Relaxed structures: I4/mmm XeF2(101) on Pn-3m Cu2O(110)

3 cells of XeF2(101) on 2 of Cu2O(110), with [13-1] along [1-11]; the film is strained by +4.1% and −2.8% in the plane and −1.0% along its normal. The learned potential PET-MAD placed the film on the substrate, for up to three pairs of terminations. DFT then relaxed up to 6 Å on each side of the interface, with the rest of the substrate held and the rest of the film rigid, and the same atoms of each slab alone.

The interface (64 Cu, 36 F, 32 O and 18 Xe atoms), relaxed in r2SCAN+rVV10:
150
Lattice="4.2398 5.996 0 -4.2398 5.996 0 0 0 60.48" pbc="T T F"
Cu 1.817 3.002 7.734
Cu 1.818 8.998 7.734
O 0.049 3.002 8.387
O -1.995 6.001 8.416
O 2.245 6.001 8.416
O 0.049 8.998 8.387
Cu -0.877 1.411 8.545
Cu -0.875 4.595 8.549
Cu -0.877 7.407 8.545
Cu -0.875 10.591 8.549
Cu -3.097 6.001 9.863
Cu 1.143 6.001 9.863
Cu 0.923 2.997 10.05
Cu 0.923 8.993 10.05
Cu -1 1.518 11.406
O -2.087 3.004 11.43
Cu -0.996 4.486 11.401
O -4.189 6.001 11.363
O 0.05 6.001 11.363
Cu -1 7.514 11.406
O -2.087 9 11.43
Cu -0.996 10.482 11.401
Cu 1.06 2.998 12.885
Cu -3.18 5.996 12.885
Cu 1.06 5.996 12.885
Cu 1.06 8.994 12.885
Cu -1.06 1.499 14.384
O 0 2.998 14.384
Cu -1.06 4.497 14.384
Cu 3.18 4.497 14.384
O -2.12 5.996 14.384
O 2.12 5.996 14.384
Cu -1.06 7.495 14.384
O 0 8.994 14.384
Cu 1.06 2.998 15.883
Cu -3.18 5.996 15.883
Cu 1.06 5.996 15.883
Cu 1.06 8.994 15.883
O 0 0 17.382
Cu -1.06 1.499 17.382
O -2.12 2.998 17.382
O 2.12 2.998 17.382
Cu -1.06 4.497 17.382
Cu 3.18 4.497 17.382
O 0 5.996 17.382
Cu -1.06 7.495 17.382
Cu 1.06 2.998 18.881
Cu -3.18 5.996 18.881
Cu 1.06 5.996 18.881
Cu 1.06 8.994 18.881
Cu -1.06 1.499 20.38
O 0 2.998 20.38
Cu -1.06 4.497 20.38
Cu 3.18 4.497 20.38
O -2.12 5.996 20.38
O 2.12 5.996 20.38
Cu -1.06 7.495 20.38
O 0 8.994 20.38
Cu 1.06 2.998 21.879
Cu -3.18 5.996 21.879
Cu 1.06 5.996 21.879
Cu 1.06 8.994 21.879
O 0 0 23.378
Cu -1.06 1.499 23.378
O -2.12 2.998 23.378
O 2.12 2.998 23.378
Cu -1.06 4.497 23.378
Cu 3.18 4.497 23.378
O 0 5.996 23.378
Cu -1.06 7.495 23.378
Cu 1.06 2.998 24.877
Cu -3.18 5.996 24.877
Cu 1.06 5.996 24.877
Cu 1.06 8.994 24.877
O 2.261 6.005 26.257
Cu -0.974 1.538 26.374
O 0.052 3.057 26.401
Cu -1.069 4.518 26.376
O -2.166 6 26.387
Cu -1.078 7.484 26.354
O 0.033 8.948 26.388
Cu -0.979 10.472 26.364
Cu 1.107 6.032 27.677
Cu -3.236 5.992 27.906
Cu 1.102 8.99 27.892
Cu 1.043 3.091 27.966
O -0.188 6.084 28.952
Cu -1.158 4.507 29.101
Cu -1.267 7.582 29.15
O -2.13 3.013 29.379
Cu 3.06 4.562 29.401
O 4.207 6.011 29.426
Cu 3.078 7.479 29.36
O 2.014 3.084 29.483
Cu 0.98 6.315 30.341
Cu -2.749 5.891 30.515
F -1.113 5.717 31.353
F 2.214 6.722 31.552
F 0.459 10.292 31.63
Xe 0.853 1.716 32.87
Xe 1.525 9.655 33.281
F 2.811 4.461 33.924
Xe 1.059 5.435 34.077
F -0.683 6.408 34.305
F -1.595 3.09 34.843
F 1.211 3.161 36.295
F -3.036 5.257 36.292
F 1.114 7.316 36.478
Xe -1.318 5.242 37.329
Xe -1.296 9.2 37.311
Xe 2.898 7.274 37.401
F 0.425 1.234 38.357
F 0.425 5.232 38.357
F 0.425 9.229 38.357
F -1.064 3.316 39.931
F 3.176 5.314 39.931
F -1.064 7.313 39.931
Xe 0.721 3.271 40.898
Xe -3.519 5.269 40.898
Xe 0.721 7.268 40.898
F -1.738 5.232 41.872
F 2.502 7.23 41.872
F -1.738 9.229 41.872
F 1.013 5.314 43.447
F -3.227 7.313 43.447
F 1.013 9.312 43.447
Xe -1.442 3.271 44.413
Xe 2.798 5.269 44.413
Xe -1.442 7.268 44.413
F 0.339 3.233 45.387
F 0.339 7.23 45.387
F 0.339 11.228 45.387
F -1.15 5.314 46.962
F 3.09 7.313 46.962
F -1.15 9.312 46.962
Xe 0.586 1.309 47.998
Xe 0.586 5.307 47.998
Xe 0.586 9.304 47.998
F -1.918 3.302 49.055
F 2.322 5.301 49.055
F -1.918 7.299 49.055
F 0.657 3.294 50.601
F -3.583 5.293 50.601
F 0.657 7.292 50.601
Xe -1.835 5.287 51.636
Xe 2.404 7.286 51.636
Xe -1.835 9.285 51.636
F -0.113 1.292 52.695
F -0.113 5.289 52.695
F -0.113 9.286 52.695

The strained slab of I4/mmm XeF2(101) alone (36 F and 18 Xe atoms), relaxed in r2SCAN+rVV10:
54
Lattice="4.2398 5.996 0 -4.2398 5.996 0 0 0 33.6" pbc="T T F"
F -0.667 1.255 6.829
F -0.671 5.246 6.835
F -0.67 9.25 6.834
Xe 1.061 5.253 7.838
Xe -3.179 7.255 7.839
Xe 1.06 9.255 7.844
F -1.433 3.256 8.86
F 2.804 5.253 8.856
F -1.433 7.253 8.853
F 1.228 3.247 10.434
F -3.012 5.264 10.432
F 1.23 7.259 10.432
Xe -1.277 5.255 11.458
Xe 2.961 7.255 11.465
Xe -1.282 9.247 11.468
F 0.452 1.249 12.49
F 0.452 5.246 12.49
F 0.452 9.243 12.49
F -1.037 3.33 14.064
F 3.203 5.329 14.064
F -1.037 7.327 14.064
Xe 0.748 3.285 15.031
Xe -3.492 5.284 15.031
Xe 0.748 7.282 15.031
F -1.711 5.246 16.005
F 2.529 7.245 16.005
F -1.711 9.243 16.005
F 1.04 5.329 17.58
F -3.2 7.327 17.58
F 1.04 9.326 17.58
Xe -1.415 3.285 18.546
Xe 2.825 5.284 18.546
Xe -1.415 7.282 18.546
F 0.366 3.248 19.52
F 0.366 7.245 19.52
F 0.366 11.242 19.52
F -1.123 5.329 21.095
F 3.117 7.327 21.095
F -1.123 9.326 21.095
Xe 0.613 1.324 22.131
Xe 0.613 5.321 22.131
Xe 0.613 9.319 22.131
F -1.891 3.317 23.188
F 2.349 5.315 23.188
F -1.891 7.314 23.188
F 0.684 3.309 24.734
F -3.556 5.308 24.734
F 0.684 7.306 24.734
Xe -1.808 5.302 25.769
Xe 2.431 7.301 25.769
Xe -1.808 9.299 25.769
F -0.086 1.306 26.828
F -0.086 5.303 26.828
F -0.086 9.301 26.828
